Relaxed structures: Ia-3 Sc2O3(100) on Fm-3m PbSe(100)

1 cell of Sc2O3(100) on 5 of PbSe(100), with [010] along [01-3]; the film is strained by −1.3% and −1.3% in the plane and +1.1% along its normal. The learned potential PET-MAD placed the film on the substrate, for up to three pairs of terminations. DFT then relaxed up to 6 Å on each side of the interface, with the rest of the substrate held and the rest of the film rigid, and the same atoms of each slab alone.

The interface (96 O, 40 Pb, 64 Sc and 40 Se atoms), relaxed in r2SCAN+rVV10:
240
Lattice="4.3452 8.6904 0 -8.6904 4.3452 0 0 0 57.6" pbc="T T F"
Pb -2.178 2.171 6.633
Se -4.348 4.338 6.613
Se -0.002 4.338 6.613
Pb -6.523 6.516 6.633
Pb -2.178 6.516 6.633
Pb 2.167 6.516 6.633
Se -4.348 8.683 6.613
Se -0.003 8.683 6.613
Pb -2.178 10.861 6.633
Se -4.348 13.028 6.613
Se -2.177 2.169 9.518
Pb -4.349 4.345 9.511
Pb -0.003 4.345 9.511
Se -6.522 6.514 9.518
Se -2.177 6.514 9.518
Se 2.168 6.514 9.518
Pb -4.349 8.69 9.511
Pb -0.003 8.69 9.511
Pb 4.342 8.69 9.511
Se -2.177 10.859 9.518
Se 0 0 12.72
Pb -2.173 2.173 12.72
Se -4.345 4.345 12.72
Se 0 4.345 12.72
Pb -6.518 6.518 12.72
Pb -2.173 6.518 12.72
Pb 2.173 6.518 12.72
Se -4.345 8.69 12.72
Se 0 8.69 12.72
Pb -2.173 10.863 12.72
Pb 0 0 15.792
Se -2.173 2.173 15.792
Pb -4.345 4.345 15.792
Pb 0 4.345 15.792
Se -6.518 6.518 15.792
Se -2.173 6.518 15.792
Se 2.173 6.518 15.792
Pb -4.345 8.69 15.792
Pb 0 8.69 15.792
Se -2.173 10.863 15.792
Se 0 0 18.865
Pb -2.173 2.173 18.865
Se -4.345 4.345 18.865
Se 0 4.345 18.865
Pb -6.518 6.518 18.865
Pb -2.173 6.518 18.865
Pb 2.173 6.518 18.865
Se -4.345 8.69 18.865
Se 0 8.69 18.865
Pb -2.173 10.863 18.865
Pb 0 0 21.937
Se -2.173 2.173 21.937
Pb -4.345 4.345 21.937
Pb 0 4.345 21.937
Se -6.518 6.518 21.937
Se -2.173 6.518 21.937
Se 2.173 6.518 21.937
Pb -4.345 8.69 21.937
Pb 0 8.69 21.937
Se -2.173 10.863 21.937
Se -4.352 8.662 24.897
Pb -2.217 10.822 24.917
Se -0.001 4.388 25.013
Pb -2.165 6.503 25.027
Pb -6.504 6.655 25.01
Se 0.04 8.68 24.97
Se -4.335 13.015 24.958
Se -4.369 4.337 25.129
Pb 2.23 6.394 25.119
Pb -2.072 2.292 25.155
Pb -0.072 8.913 27.706
Pb -8.341 4.186 27.776
Se -2.678 10.175 27.792
Se -6.53 6.787 28.034
Pb -4.367 4.808 28.11
Se -2.022 2.168 28.184
Se -1.801 6.542 28.288
Se 2.163 6.757 28.433
Pb 0.028 4.427 29.172
O -6.186 4.016 29.288
Pb -4.877 8.943 29.567
Sc 2.32 9.03 30.281
Sc -2.035 11.011 30.331
Sc -6.926 5.41 30.602
Sc -0.768 7.469 30.634
O -0.272 0.183 31.101
O -0.252 5.587 31.25
O -0.992 9.531 31.161
O -3.598 10.269 31.306
O -5.198 6.081 31.383
O -6.163 9.213 31.413
O -2.409 1.877 31.458
O 1.082 7.958 31.531
O 0.913 2.543 31.722
O -6.496 3.762 31.86
O -2.249 7.18 31.854
Sc 1.442 6.09 32.508
Sc -0.721 1.875 32.64
Sc -6.058 7.58 32.58
Sc -3.982 11.879 32.627
Sc -2.671 8.97 32.678
Sc 0.49 9.751 32.666
Sc -4.972 4.684 32.82
Sc -1.605 5.488 32.771
O -4.554 2.801 33.613
O -1.03 3.649 33.632
O 2.925 7.054 33.598
O -4.232 8.092 33.649
O 0.229 0.5 33.939
O 1.895 4.596 34.034
O -3.274 5.134 33.952
O -5.882 5.944 34.032
O -0.232 6.236 33.962
O -0.992 8.931 33.953
O -3.202 10.539 34.048
O -2.347 1.309 34.088
Sc -2.799 3.207 34.78
Sc -5.012 9.734 34.775
Sc 0.175 4.461 35.144
Sc -4.205 6.66 35.146
Sc 2.924 8.494 35.123
Sc -1.426 10.671 35.128
Sc -7.184 5.387 35.504
Sc -0.627 7.584 35.491
O 1.076 2.971 36.22
O -6.708 3.471 36.219
O -2.457 6.777 36.22
O 1.17 8.354 36.22
O -4.11 2.695 36.315
O -1.521 3.746 36.315
O 3.342 6.741 36.316
O -4.629 8.39 36.316
O -0.229 0.639 36.655
O -5.402 5.802 36.655
O 0.083 5.913 36.655
O -1.369 9.218 36.654
Sc -0.486 2.448 37.62
Sc -5.145 3.994 37.62
Sc -1.729 5.394 37.62
Sc 1.686 6.793 37.619
Sc -6.074 7.567 37.62
Sc -2.971 8.339 37.619
Sc 0.444 9.738 37.619
Sc -3.902 11.912 37.62
O -2.09 1.569 38.584
O -3.542 4.873 38.585
O 1.943 4.984 38.585
O -3.231 10.147 38.584
O 1.17 2.396 38.923
O -6.801 4.044 38.924
O -1.937 7.041 38.924
O 0.651 8.091 38.924
O -4.629 2.431 39.019
O -1.003 4.009 39.019
O 3.247 7.316 39.02
O -4.534 7.817 39.02
Sc -2.816 3.221 39.757
Sc -4.988 9.739 39.757
Sc 0.752 4.153 40.108
Sc -3.593 6.326 40.108
Sc 2.307 8.807 40.108
Sc -2.038 10.978 40.108
Sc -7.16 5.394 40.459
Sc -0.642 7.567 40.459
O -0.284 0.259 41.197
O -0.19 5.643 41.196
O -5.348 6.181 41.198
O -1.097 9.488 41.197
O -2.456 1.872 41.293
O -3.176 4.568 41.293
O 2.408 4.868 41.292
O -3.693 10.263 41.292
O 0.803 2.7 41.632
O -6.435 3.74 41.632
O -2.401 7.157 41.632
O 1.115 7.975 41.632
Sc -0.798 1.822 42.597
Sc -4.832 4.62 42.597
Sc -1.73 5.395 42.597
Sc 1.373 6.166 42.597
Sc -6.074 7.566 42.597
Sc -2.659 8.966 42.597
Sc 0.444 9.74 42.597
Sc -3.901 11.911 42.597
O -4.574 2.812 43.562
O -1.058 3.63 43.561
O 2.976 7.046 43.562
O -4.262 8.086 43.562
O 0.235 0.523 43.901
O -5.867 5.918 43.901
O -0.283 6.217 43.901
O -1.003 8.914 43.9
O -2.361 1.299 43.998
O 1.889 4.603 43.996
O -3.271 5.143 43.997
O -3.175 10.527 43.996
Sc -2.803 3.219 44.714
Sc -5.004 9.73 44.736
Sc 0.147 4.462 45.09
Sc -4.202 6.636 45.073
Sc 2.867 8.495 45.072
Sc -1.42 10.654 45.066
Sc -7.19 5.406 45.431
Sc -0.576 7.594 45.424
O -2.415 6.795 46.109
O -4.11 2.673 46.189
O 1.076 2.96 46.19
O 3.308 6.732 46.235
O 1.168 8.396 46.182
O -6.722 3.488 46.259
O -1.515 3.767 46.252
O -4.653 8.356 46.321
O -1.398 9.233 46.549
O -0.27 0.63 46.579
O -5.428 5.803 46.611
O 0.147 5.906 46.587
Sc -5.033 3.896 47.396
Sc -4.059 11.841 47.45
Sc -1.643 5.472 47.507
Sc -2.888 8.343 47.515
Sc -0.636 2.382 47.553
Sc -6.08 7.475 47.563
Sc 1.578 6.947 47.741
Sc 0.368 9.689 47.774
O -3.508 4.869 48.344
O -3.365 10.114 48.373
O -2.234 1.79 48.517
O 1.917 5.019 48.767
O -2.067 7.026 48.811
O 0.466 8.051 48.759
O 1.091 2.351 48.853
O -4.8 2.611 48.895
O -0.983 4.107 48.994
O 3.318 7.302 48.955
O -4.737 7.76 49.267
Sc -4.884 9.845 49.481
Sc -3.055 3.314 49.613
Sc 0.689 3.923 49.801
Sc -3.485 6.221 49.839
O -3.156 4.716 51.003

The strained slab of Ia-3 Sc2O3(100) alone (96 O and 64 Sc atoms), relaxed in r2SCAN+rVV10:
160
Lattice="4.3452 8.6904 0 -8.6904 4.3452 0 0 0 35.84" pbc="T T F"
O 0.297 8.99 7.069
O -5.869 3.677 7.205
Sc -0.53 10.828 7.776
Sc 2.013 9.135 8.124
Sc -6.754 5.045 8.38
Sc -0.61 7.632 8.449
O -0.463 0.284 8.943
O -3.05 2.106 8.899
O -0.068 5.771 9.041
O -5.116 5.922 9.165
O -1.284 9.635 9.166
O 1.105 2.497 9.443
O 1.097 8.086 9.521
O -2.222 7.184 9.558
O -5.411 9.575 9.604
O -6.625 3.757 9.84
Sc -5.847 7.605 10.222
Sc 1.575 6.075 10.304
Sc -0.488 1.917 10.397
Sc -1.514 5.519 10.461
Sc -2.679 8.89 10.507
Sc -4.111 11.936 10.452
Sc 0.383 9.788 10.602
Sc -4.991 4.649 10.677
O -0.981 3.653 11.362
O -4.59 2.802 11.515
O 2.854 7.131 11.525
O -4.172 8.012 11.515
O 0.226 0.531 11.728
O -3.227 5.12 11.725
O -3.258 10.53 11.748
O -2.323 1.361 11.767
O 1.894 4.539 11.764
O -5.875 5.984 11.825
O -0.218 6.238 11.771
O -1.055 8.91 11.788
Sc -5.036 9.715 12.54
Sc -2.773 3.238 12.563
Sc 0.191 4.469 12.906
Sc -4.188 6.625 12.956
Sc 2.894 8.545 12.951
Sc -1.481 10.677 12.962
Sc -7.162 5.417 13.301
Sc -0.632 7.552 13.306
O 1.076 2.974 14.022
O -6.708 3.474 14.022
O -2.457 6.781 14.023
O 1.17 8.358 14.023
O -4.11 2.699 14.118
O -1.521 3.749 14.117
O 3.342 6.744 14.119
O -4.629 8.393 14.118
O -0.229 0.643 14.457
O -5.402 5.806 14.458
O 0.083 5.916 14.458
O -1.369 9.222 14.457
Sc -0.486 2.452 15.422
Sc -5.144 3.997 15.423
Sc -1.729 5.397 15.422
Sc 1.686 6.797 15.422
Sc -6.074 7.571 15.422
Sc -2.971 8.343 15.422
Sc 0.444 9.742 15.422
Sc -3.902 11.916 15.422
O -2.09 1.572 16.387
O -3.542 4.877 16.388
O 1.943 4.988 16.387
O -3.23 10.151 16.386
O 1.17 2.4 16.726
O -6.801 4.048 16.727
O -1.937 7.044 16.726
O 0.651 8.094 16.727
O -4.629 2.434 16.821
O -1.003 4.012 16.822
O 3.247 7.319 16.822
O -4.534 7.82 16.823
Sc -2.816 3.225 17.56
Sc -4.988 9.743 17.56
Sc 0.752 4.157 17.911
Sc -3.593 6.329 17.911
Sc 2.307 8.81 17.911
Sc -2.038 10.982 17.91
Sc -7.16 5.397 18.261
Sc -0.642 7.57 18.262
O -0.284 0.263 19
O -0.19 5.647 18.999
O -5.348 6.185 19
O -1.097 9.492 18.999
O -2.456 1.876 19.096
O -3.176 4.572 19.096
O 2.408 4.872 19.095
O -3.694 10.267 19.095
O 0.803 2.704 19.434
O -6.435 3.744 19.435
O -2.401 7.16 19.435
O 1.115 7.978 19.435
Sc -0.798 1.825 20.399
Sc -4.832 4.624 20.399
Sc -1.73 5.398 20.399
Sc 1.373 6.17 20.4
Sc -6.074 7.569 20.399
Sc -2.659 8.97 20.399
Sc 0.444 9.744 20.399
Sc -3.901 11.915 20.399
O -4.574 2.815 21.364
O -1.058 3.633 21.363
O 2.976 7.049 21.365
O -4.262 8.09 21.364
O 0.235 0.526 21.703
O -5.867 5.922 21.704
O -0.283 6.221 21.704
O -1.002 8.918 21.703
O -2.361 1.303 21.8
O 1.889 4.607 21.799
O -3.271 5.147 21.799
O -3.175 10.53 21.799
Sc -2.803 3.222 22.517
Sc -5.004 9.734 22.538
Sc 0.148 4.466 22.893
Sc -4.202 6.64 22.875
Sc 2.867 8.499 22.875
Sc -1.42 10.658 22.869
Sc -7.19 5.41 23.233
Sc -0.576 7.598 23.227
O -2.416 6.798 23.912
O -4.11 2.677 23.991
O 1.076 2.963 23.993
O 3.308 6.736 24.037
O 1.168 8.399 23.984
O -6.722 3.492 24.062
O -1.515 3.771 24.055
O -4.653 8.36 24.124
O -0.27 0.634 24.381
O -5.428 5.806 24.414
O 0.147 5.91 24.389
O -1.399 9.236 24.352
Sc -5.033 3.899 25.198
Sc -1.643 5.476 25.309
Sc -2.888 8.347 25.318
Sc -4.059 11.845 25.253
Sc -0.636 2.385 25.356
Sc -6.08 7.478 25.366
Sc 1.578 6.95 25.543
Sc 0.368 9.692 25.577
O -3.508 4.872 26.146
O -3.365 10.118 26.176
O -2.233 1.794 26.319
O 1.917 5.023 26.57
O -2.067 7.029 26.614
O 0.466 8.054 26.561
O 1.091 2.354 26.655
O -4.8 2.615 26.698
O -0.983 4.111 26.796
O 3.318 7.305 26.758
O -4.737 7.764 27.069
Sc -4.884 9.849 27.284
Sc -3.055 3.318 27.415
Sc 0.689 3.927 27.604
Sc -3.485 6.225 27.642
O -3.156 4.719 28.806

The interface (96 O, 40 Pb, 64 Sc and 40 Se atoms), relaxed in r2SCAN+rVV10:
240
Lattice="4.3452 8.6904 0 -8.6904 4.3452 0 0 0 60.48" pbc="T T F"
Pb -2.178 2.171 7.577
Se -4.348 4.338 7.557
Se -0.002 4.338 7.557
Pb -6.523 6.516 7.577
Pb -2.178 6.516 7.577
Pb 2.167 6.516 7.577
Se -4.348 8.683 7.557
Se -0.003 8.683 7.557
Pb -2.178 10.861 7.577
Se -4.348 13.028 7.557
Se -2.177 2.169 10.462
Pb -4.349 4.345 10.454
Pb -0.003 4.345 10.454
Se -6.522 6.514 10.462
Se -2.177 6.514 10.462
Se 2.168 6.514 10.462
Pb -4.349 8.69 10.454
Pb -0.003 8.69 10.454
Pb 4.342 8.69 10.454
Se -2.177 10.859 10.462
Se 0 0 13.664
Pb -2.173 2.173 13.664
Se -4.345 4.345 13.664
Se 0 4.345 13.664
Pb -6.518 6.518 13.664
Pb -2.173 6.518 13.664
Pb 2.173 6.518 13.664
Se -4.345 8.69 13.664
Se 0 8.69 13.664
Pb -2.173 10.863 13.664
Pb 0 0 16.736
Se -2.173 2.173 16.736
Pb -4.345 4.345 16.736
Pb 0 4.345 16.736
Se -6.518 6.518 16.736
Se -2.173 6.518 16.736
Se 2.173 6.518 16.736
Pb -4.345 8.69 16.736
Pb 0 8.69 16.736
Se -2.173 10.863 16.736
Se 0 0 19.809
Pb -2.173 2.173 19.809
Se -4.345 4.345 19.809
Se 0 4.345 19.809
Pb -6.518 6.518 19.809
Pb -2.173 6.518 19.809
Pb 2.173 6.518 19.809
Se -4.345 8.69 19.809
Se 0 8.69 19.809
Pb -2.173 10.863 19.809
Pb 0 0 22.881
Se -2.173 2.173 22.881
Pb -4.345 4.345 22.881
Pb 0 4.345 22.881
Se -6.518 6.518 22.881
Se -2.173 6.518 22.881
Se 2.173 6.518 22.881
Pb -4.345 8.69 22.881
Pb 0 8.69 22.881
Se -2.173 10.863 22.881
Se -4.325 4.352 25.799
Pb 2.221 6.555 25.847
Se -4.353 13.015 25.821
Pb -6.516 6.488 26
Pb -2.225 6.479 25.954
Pb -2.172 10.867 26.012
Pb -2.17 2.166 26.084
Se -0.009 4.385 26.055
Se 0.032 8.637 26.059
Se -4.349 8.682 26.106
Se -6.596 6.577 28.913
Se -2.176 10.768 28.913
Pb -0.011 4.243 28.984
Pb -4.408 4.31 28.989
Pb -8.559 4.375 29.05
Pb 0.015 8.768 29.001
Se -2.181 2.199 29.129
Pb -4.304 8.646 29.101
Se -2.247 6.579 29.513
Se 1.97 6.524 30.065
O -7.91 4.044 31.121
O -4.758 4.718 31.105
Sc -3.378 5.72 32.138
Sc -4.848 11.662 32.192
Sc -6.308 4.371 32.372
Sc 0.338 6.52 32.475
O -1.558 5.57 33.016
O -3.697 7.334 33.186
O 2.119 7.478 33.191
O -4.476 10.051 33.232
O -1.36 11.213 33.243
O -6.85 6.212 33.251
O -0.389 7.98 33.605
O -4.517 4.889 33.68
O 0.927 5.083 33.662
O -3.681 12.526 33.708
Sc -5.232 6.66 34.41
Sc -2.951 10.759 34.428
Sc 2.647 5.742 34.526
Sc -2.122 7.344 34.462
Sc -4.445 3.146 34.639
Sc -0.767 4.526 34.609
Sc 0.589 1.242 34.654
Sc 1.242 8.549 34.665
O -2.604 3.855 35.47
O -5.874 8.327 35.528
O -2.288 9.075 35.515
O 3.098 9.231 35.49
O -0.087 2.947 35.777
O -1.047 6.047 35.84
O 0.584 10.152 35.794
O -5.981 3.014 35.906
O -6.553 5.719 35.905
O -3.648 6.804 35.912
O 1.55 7.029 35.885
O -4.524 10.607 35.95
Sc -1.92 2.2 36.607
Sc -4.085 8.7 36.666
Sc -2.723 5.32 36.995
Sc -7.029 7.478 37.009
Sc 3.23 7.763 37.013
Sc -1.156 9.949 37.014
Sc -6.264 4.369 37.417
Sc 0.249 6.536 37.406
O 0.711 4.617 38.101
O -4.454 5.159 38.101
O -0.203 8.464 38.102
O -3.729 12.268 38.101
O -1.562 0.845 38.197
O -2.276 3.546 38.196
O -5.386 8.192 38.197
O -2.797 9.234 38.198
O -6.992 6.02 38.537
O -1.504 6.13 38.536
O 2.011 6.951 38.536
O -1.191 11.407 38.536
Sc 0.097 0.796 39.501
Sc -3.934 3.595 39.501
Sc -0.833 4.369 39.501
Sc 2.269 5.143 39.501
Sc -5.177 6.542 39.501
Sc -1.762 7.94 39.501
Sc 1.34 8.714 39.501
Sc -3.004 10.887 39.501
O -0.161 2.606 40.466
O -3.363 7.061 40.466
O -4.819 10.365 40.465
O 0.669 10.476 40.466
O -7.559 3.847 40.805
O -4.97 4.89 40.804
O 0.61 5.19 40.805
O -0.103 7.891 40.806
O -2.376 4.119 40.9
O -5.902 7.924 40.902
O 2.882 8.961 40.9
O -2.281 9.503 40.901
Sc -1.919 2.196 41.639
Sc -4.091 8.714 41.639
Sc 1.031 3.437 41.989
Sc -3.313 5.609 41.989
Sc -0.524 9.646 41.989
Sc -4.869 11.817 41.989
Sc -6.264 4.369 42.34
Sc 0.254 6.542 42.34
O -1.556 5.75 43.078
O -6.721 6.292 43.079
O 2.064 7.331 43.078
O -1.462 11.134 43.078
O -3.214 1.674 43.174
O -0.625 2.716 43.175
O -3.735 7.363 43.174
O -4.449 10.064 43.173
O -4.507 4.779 43.513
O 0.981 4.889 43.513
O -0.474 8.193 43.514
O -3.677 12.648 43.513
Sc 0.411 1.422 44.478
Sc -4.249 2.97 44.478
Sc -0.831 4.369 44.478
Sc 2.583 5.768 44.478
Sc -5.178 6.541 44.478
Sc -2.076 7.314 44.478
Sc 1.341 8.715 44.478
Sc -3.005 10.887 44.478
O -2.646 3.847 45.442
O -5.849 8.303 45.443
O -2.334 9.124 45.444
O 3.154 9.234 45.443
O -5.908 3.018 45.782
O -6.62 5.718 45.783
O -1.042 6.02 45.782
O 1.548 7.062 45.782
O -0.108 2.985 45.878
O -3.636 6.789 45.877
O 0.616 10.097 45.879
O -4.549 10.637 45.878
Sc -1.92 2.197 46.563
Sc -4.091 8.714 46.591
Sc -2.687 5.308 46.958
Sc -7.073 7.488 46.965
Sc 3.194 7.774 46.958
Sc -1.11 9.939 46.966
Sc 0.253 6.541 47.292
Sc -6.265 4.368 47.366
O 0.688 4.642 48.025
O -0.181 8.438 48.023
O -1.641 0.827 48.061
O -2.2 3.564 48.062
O -5.407 8.195 48.137
O -2.779 9.23 48.137
O -4.436 5.126 48.199
O -3.748 12.3 48.199
O -1.536 6.172 48.44
O 2.042 6.908 48.441
O -6.955 6.015 48.505
O -1.23 11.412 48.504
Sc -0.116 0.965 49.333
Sc -3.726 3.426 49.334
Sc 2.165 5.175 49.447
Sc -5.145 6.668 49.357
Sc -1.66 7.905 49.448
Sc -3.041 10.758 49.356
Sc -0.919 4.5 49.559
Sc 1.424 8.578 49.561
O -0.198 2.711 50.253
O -3.422 7.279 50.252
O -4.762 10.144 50.255
O 0.698 10.368 50.251
O -2.514 4.072 50.732
O 0.643 5.173 50.736
O -0.139 7.904 50.738
O 3.019 9.007 50.729
O -5.881 7.706 51.044
O -2.299 9.719 51.039
Sc -4.091 8.711 51.345
Sc -1.921 2.199 51.784
Sc 0.854 3.481 51.756
Sc -0.35 9.596 51.757
O -0.424 2.785 52.927
O 0.928 10.293 52.926

The strained slab of Ia-3 Sc2O3(100) alone (96 O and 64 Sc atoms), relaxed in r2SCAN+rVV10:
160
Lattice="4.3452 8.6904 0 -8.6904 4.3452 0 0 0 35.84" pbc="T T F"
O -4.772 4.971 6.977
O -3.404 12.456 6.977
Sc -6.261 4.369 8.111
Sc -3.485 5.668 8.138
Sc -4.691 11.758 8.138
Sc 0.257 6.541 8.539
O -1.542 5.546 8.885
O 2.056 7.537 8.885
O -6.857 6.251 9.17
O -3.707 7.348 9.173
O -4.469 10.079 9.173
O -1.319 11.176 9.17
O -4.525 4.883 9.656
O 0.921 5.12 9.652
O -0.407 7.962 9.652
O -3.651 12.544 9.656
Sc -5.256 6.667 10.343
Sc -2.92 10.761 10.343
Sc -0.79 4.505 10.544
Sc 2.687 5.74 10.454
Sc -2.173 7.342 10.454
Sc 1.305 8.578 10.544
Sc 0.623 1.26 10.566
Sc -4.454 3.131 10.566
O -2.602 3.843 11.401
O 3.116 9.24 11.401
O -5.874 8.345 11.461
O -2.302 9.083 11.462
O -0.083 2.953 11.711
O 0.598 10.129 11.711
O -5.978 3.007 11.841
O -6.543 5.73 11.841
O -1.053 6.024 11.777
O 1.568 7.059 11.777
O -3.654 6.809 11.883
O -4.522 10.619 11.884
Sc -1.915 2.196 12.535
Sc -4.088 8.714 12.607
Sc -2.722 5.312 12.936
Sc -7.027 7.481 12.943
Sc 3.237 7.77 12.936
Sc -1.149 9.946 12.942
Sc -6.26 4.369 13.344
Sc 0.258 6.541 13.317
O 0.715 4.617 14.032
O -4.449 5.159 14.031
O -0.199 8.465 14.032
O -3.725 12.268 14.031
O -1.558 0.846 14.127
O -2.272 3.547 14.126
O -5.382 8.193 14.127
O -2.793 9.234 14.128
O -6.988 6.021 14.467
O -1.5 6.13 14.467
O 2.015 6.952 14.466
O -1.187 11.407 14.466
Sc 0.101 0.797 15.431
Sc -3.93 3.596 15.431
Sc -0.829 4.369 15.431
Sc 2.273 5.143 15.431
Sc -5.172 6.543 15.431
Sc -1.758 7.941 15.431
Sc 1.344 8.714 15.431
Sc -3 10.887 15.431
O -0.157 2.607 16.397
O -3.359 7.062 16.396
O -4.815 10.366 16.395
O 0.673 10.476 16.396
O -7.555 3.848 16.735
O -4.965 4.89 16.735
O 0.614 5.191 16.735
O -0.098 7.891 16.736
O -2.372 4.12 16.831
O -5.897 7.925 16.832
O 2.887 8.962 16.83
O -2.276 9.503 16.831
Sc -1.914 2.196 17.569
Sc -4.087 8.715 17.569
Sc 1.036 3.437 17.92
Sc -3.309 5.61 17.92
Sc -0.519 9.646 17.92
Sc -4.865 11.818 17.919
Sc -6.26 4.37 18.27
Sc 0.258 6.542 18.27
O -1.552 5.75 19.008
O -6.717 6.292 19.009
O 2.068 7.332 19.008
O -1.458 11.135 19.009
O -3.209 1.675 19.105
O -0.621 2.717 19.105
O -3.731 7.363 19.104
O -4.444 10.065 19.104
O -4.503 4.779 19.443
O 0.986 4.889 19.444
O -0.47 8.193 19.444
O -3.673 12.648 19.444
Sc 0.415 1.423 20.408
Sc -4.244 2.971 20.408
Sc -0.827 4.369 20.408
Sc 2.588 5.769 20.408
Sc -5.174 6.542 20.408
Sc -2.071 7.315 20.409
Sc 1.345 8.715 20.408
Sc -3.001 10.887 20.408
O -2.642 3.848 21.372
O -5.845 8.303 21.373
O -2.33 9.125 21.374
O 3.159 9.234 21.373
O -5.904 3.018 21.712
O -6.616 5.719 21.713
O -1.037 6.02 21.713
O 1.552 7.063 21.712
O -0.104 2.986 21.808
O -3.631 6.789 21.808
O 0.62 10.097 21.809
O -4.545 10.637 21.808
Sc -1.915 2.197 22.493
Sc -4.087 8.714 22.521
Sc -2.683 5.308 22.888
Sc -7.069 7.488 22.895
Sc 3.198 7.775 22.889
Sc -1.105 9.94 22.896
Sc 0.257 6.541 23.222
Sc -6.261 4.369 23.297
O -1.637 0.827 23.991
O -2.195 3.564 23.992
O 0.692 4.642 23.955
O -0.177 8.438 23.954
O -4.432 5.127 24.129
O -5.402 8.196 24.067
O -2.774 9.23 24.067
O -3.744 12.301 24.129
O -6.95 6.016 24.435
O -1.532 6.172 24.37
O 2.046 6.908 24.371
O -1.226 11.412 24.434
Sc -0.112 0.966 25.263
Sc -3.721 3.427 25.264
Sc -5.141 6.668 25.287
Sc -3.036 10.759 25.286
Sc 2.169 5.175 25.378
Sc -1.655 7.906 25.378
Sc -0.915 4.501 25.489
Sc 1.429 8.578 25.491
O -0.193 2.712 26.183
O -3.418 7.28 26.182
O -4.757 10.144 26.185
O 0.703 10.369 26.181
O -2.509 4.072 26.662
O 0.647 5.173 26.666
O -0.134 7.904 26.668
O 3.023 9.007 26.659
O -5.877 7.706 26.974
O -2.295 9.72 26.969
Sc -4.087 8.712 27.275
Sc -1.917 2.199 27.714
Sc 0.858 3.481 27.686
Sc -0.345 9.597 27.688
O -0.419 2.786 28.857
O 0.932 10.293 28.856
